Relaxed structures: GaAs0.6875Sb0.3125/In0.1875Al0.3125Ga0.5As on In0.25Al0.75As(001)

Each layer is strained to the substrate's lattice, and an alloy is one quasirandom cell.

Bulk GaAs0.6875Sb0.3125, strained in its (001) plane (11 As, 16 Ga and 5 Sb atoms), relaxed in r2SCAN+rVV10:
32
Lattice="8.1614 0 0 0 8.1614 0 0 0 11.6308" pbc="T T T"
Ga 0.109 0.09 0.742
Ga 0.005 3.998 0.804
Ga 3.961 8.159 0.837
Ga 4.084 4.075 0.894
Sb 6.137 0.01 2.245
As 2.012 0.015 2.267
As 2.025 4.064 2.258
As 6.142 4.061 2.266
Ga 2.022 6.128 3.644
Ga 2.037 2.032 3.663
Ga 6.136 6.034 3.734
Ga 6.12 2.119 3.755
As 0.027 2.041 5.088
As 4.05 2.042 5.085
As 0.028 6.119 5.09
As 4.05 6.119 5.087
Ga 0.095 4.08 6.442
Ga 0.006 0.001 6.495
Ga 4.076 0.018 6.512
Ga 3.979 4.065 6.463
As 2.027 0.016 7.916
As 6.138 0.028 7.916
As 2.022 4.06 7.913
Sb 6.132 4.068 7.931
Ga 2.037 6.106 9.259
Ga 1.965 2.052 9.35
Ga 6.12 6.228 9.367
Ga 6.217 1.951 9.456
As 0.044 2.044 10.902
Sb 4.057 2.04 10.91
Sb 0.034 6.122 10.897
Sb 4.044 6.116 10.904

Bulk In0.1875Al0.3125Ga0.5As, strained in its (001) plane (5 Al, 16 As, 8 Ga and 3 In atoms), relaxed in r2SCAN+rVV10:
32
Lattice="8.1614 0 0 0 8.1614 0 0 0 11.4042" pbc="T T T"
In 0.014 0.021 0.735
Al 0.013 4.059 0.724
Ga 4.067 4.066 0.739
Al 4.068 0.021 0.75
As 2.049 4.07 2.137
As 6.11 4.08 2.114
As 2.135 0.009 2.247
As 6.031 -0.001 2.222
Ga 2.071 2.074 3.563
Ga 6.086 2.073 3.562
Al 2.068 6.089 3.568
Ga 6.086 6.086 3.569
As 0.009 2.126 4.885
As 8.16 6.026 4.907
As 4.066 2.054 4.989
As 4.077 6.11 5.012
In 0.023 0.01 6.394
Ga 4.067 0.017 6.397
Ga 0.017 4.06 6.378
Ga 4.068 4.067 6.39
As 6.114 3.993 7.734
As 6.03 0.095 7.841
As 2.054 4.079 7.816
As 2.141 8.158 7.927
Al 2.07 2.07 9.259
Ga 6.082 2.079 9.259
Al 2.079 6.087 9.266
In 6.087 6.09 9.27
As 8.157 2.135 10.601
As 4.076 2.055 10.716
As 0.101 6.024 10.69
As 3.984 6.118 10.804

A superlattice of the two layers (8 Al, 42 As, 36 Ga, 4 In and 6 Sb atoms), relaxed in r2SCAN:
96
Lattice="8.1614 0 0 0 8.1614 0 0 0 34.5558" pbc="T T T"
Ga 0.072 8.153 0.7
Ga 4.003 8.151 0.698
Ga 4.081 4.086 0.837
Ga 8.16 4.088 0.807
As 2.036 4.087 2.223
As 6.124 4.088 2.241
As 2.041 8.153 2.16
Sb 6.116 8.152 2.21
Ga 2.038 2.018 3.585
Ga 2.046 6.142 3.61
Ga 6.121 2.12 3.699
Ga 6.114 6.039 3.727
As 0.033 2.037 5.035
As 4.045 2.039 5.04
As 0.034 6.126 5.049
As 4.045 6.123 5.09
Ga 0.098 4.078 6.404
Ga 3.978 4.056 6.445
Ga 0.008 0.005 6.461
Ga 4.073 0.028 6.498
As 2.02 0.02 7.898
As 6.144 0.033 7.897
As 2.018 4.057 7.896
Sb 6.139 4.067 7.917
Ga 2.034 6.109 9.249
Ga 1.963 2.049 9.342
Ga 6.124 6.236 9.358
Ga 6.226 1.946 9.451
As 0.05 2.038 10.909
Sb 4.057 2.022 10.904
Sb 0.037 6.127 10.904
Sb 4.042 6.131 10.899
Ga 0.12 0.092 12.402
Ga 0.006 3.994 12.44
Ga 4.086 4.073 12.495
Ga 3.949 8.16 12.502
Sb 6.14 0.014 13.903
As 2.045 4.06 13.877
As 6.125 4.054 13.882
As 2.009 0.019 13.968
Ga 2.056 2.075 15.349
Ga 2.034 6.085 15.313
Ga 6.105 2.136 15.407
Ga 6.132 6.014 15.363
As 0.013 2.156 16.739
As 0.013 6 16.726
As 4.069 2.052 16.806
As 4.074 6.107 16.754
Al 0.016 4.082 18.236
Ga 4.064 4.092 18.189
Al 4.083 8.148 18.194
In 8.157 8.155 18.201
As 2.063 4.098 19.62
As 6.096 4.088 19.601
As 2.14 8.145 19.693
As 6.022 8.152 19.704
Ga 2.076 2.066 21.018
Ga 6.077 2.071 21.044
Al 2.072 6.097 21.069
Ga 6.08 6.087 21.069
As 0.014 2.123 22.361
As -0.001 6.029 22.406
As 4.058 2.05 22.478
As 4.075 6.114 22.52
In 0.025 0.015 23.897
Ga 4.064 0.021 23.907
Ga 0.018 4.056 23.874
Ga 4.063 4.063 23.894
As 6.113 3.99 25.241
As 2.051 4.078 25.33
As 6.03 0.097 25.351
As 2.14 8.159 25.446
Al 2.071 2.072 26.782
Ga 6.079 2.078 26.777
Al 2.078 6.085 26.791
In 6.083 6.09 26.789
As 8.155 2.132 28.121
As 4.076 2.058 28.249
As 0.098 6.028 28.217
As 3.983 6.114 28.342
Al 0.005 4.056 29.649
In 0.017 0.026 29.677
Al 4.064 0.024 29.694
Ga 4.072 4.062 29.7
As 2.024 4.06 31.074
As 6.13 4.076 31.078
As 2.135 0.021 31.204
As 6.03 0.003 31.165
Ga 2.054 2.088 32.54
Ga 6.102 2.061 32.532
Al 2.05 6.079 32.496
Ga 6.105 6.098 32.525
As 0.004 2.064 33.919
As 4.072 2.082 33.947
As 0.013 6.094 33.894
As 4.062 6.072 33.92
